Relaxed structures: P213 CoSi(110) on R3m GeTe(11-20)

1 cell of CoSi(110) on 1 of GeTe(11-20), with [001] along [1-10-1]; the film is strained by +0.3% and −4.5% in the plane and +1.8% along its normal. The learned potential PET-MAD placed the film on the substrate, for up to three pairs of terminations. DFT then relaxed up to 6 Å on each side of the interface, with the rest of the substrate held and the rest of the film rigid, and the same atoms of each slab alone.

The interface (16 Co, 11 Ge, 16 Si and 11 Te atoms), relaxed in r2SCAN+rVV10:
54
Lattice="4.3195 0 0 0.281 6.0019 0 0 0 48" pbc="T T F"
Te 4.105 2.761 6.619
Ge 4.02 0.068 6.889
Ge 2.08 2.937 8.5
Te 2.084 5.783 8.693
Te 4.142 2.795 10.886
Ge 4.233 0.078 10.965
Ge 2.281 2.988 12.949
Te 2.133 5.795 12.949
Te 4.152 2.794 15.038
Ge 4.582 5.989 15.038
Ge 2.281 2.988 17.126
Te 2.133 5.795 17.126
Te 4.152 2.794 19.214
Ge 4.582 5.989 19.214
Ge 2.281 2.988 21.303
Te 2.133 5.795 21.303
Te 4.165 2.799 23.416
Ge 4.46 5.957 23.511
Ge 2.083 3.138 25.322
Te 2.082 5.82 25.475
Te 4.161 2.773 27.537
Ge 2.793 5.978 28.801
Si 1.028 4.224 29.354
Co 3.153 3.684 29.945
Si 4.372 1.792 29.967
Co 2.105 1.306 30.716
Co 4.49 5.759 30.801
Co 0.959 3.418 31.499
Si 2.378 5.218 31.516
Si 3.081 2.801 32.103
Si 0.813 1.264 32.529
Co 3.007 0.66 33.111
Si 4.502 4.829 33.088
Co 2.273 4.298 33.746
Co 4.342 2.78 34.043
Co 0.813 0.402 34.663
Si 2.211 2.215 34.679
Si 3.205 5.78 35.269
Si 0.953 4.267 35.657
Si 4.359 1.831 36.247
Co 3.129 3.658 36.244
Co 2.131 1.289 36.895
Co 4.472 5.769 37.154
Co 0.962 3.415 37.785
Si 2.346 5.2 37.831
Si 3.06 2.799 38.401
Si 0.806 1.26 38.761
Co 2.985 0.638 39.293
Si 4.498 4.791 39.51
Co 2.282 4.303 40.033
Co 4.309 2.704 40.24
Co 0.84 0.416 40.863
Si 2.173 2.235 40.918
Si 3.257 5.856 41.455

The strained slab of P213 CoSi(110) alone (16 Co and 16 Si atoms), relaxed in r2SCAN+rVV10:
32
Lattice="4.3195 0 0 0.281 6.0019 0 0 0 25.6" pbc="T T F"
Si 0.96 4.137 6.731
Si 4.292 1.777 7.258
Co 3.124 3.653 7.349
Co 2.071 1.347 7.999
Co 4.452 5.75 8.184
Si 2.335 5.248 8.782
Co 0.933 3.419 8.893
Si 3.041 2.788 9.451
Si 0.78 1.254 9.827
Co 2.964 0.662 10.449
Si 4.463 4.838 10.423
Co 2.235 4.304 11.095
Co 4.306 2.774 11.377
Co 0.79 0.416 11.981
Si 2.18 2.223 12.016
Si 3.175 5.785 12.605
Si 0.922 4.272 12.992
Si 4.328 1.836 13.583
Co 3.098 3.663 13.579
Co 2.101 1.294 14.23
Co 4.441 5.774 14.489
Co 0.931 3.42 15.12
Si 2.315 5.205 15.167
Si 3.029 2.805 15.736
Si 0.776 1.265 16.096
Co 2.954 0.643 16.629
Si 4.468 4.796 16.845
Co 2.252 4.308 17.369
Co 4.279 2.71 17.575
Co 0.809 0.421 18.198
Si 2.143 2.24 18.253
Si 3.227 5.861 18.791
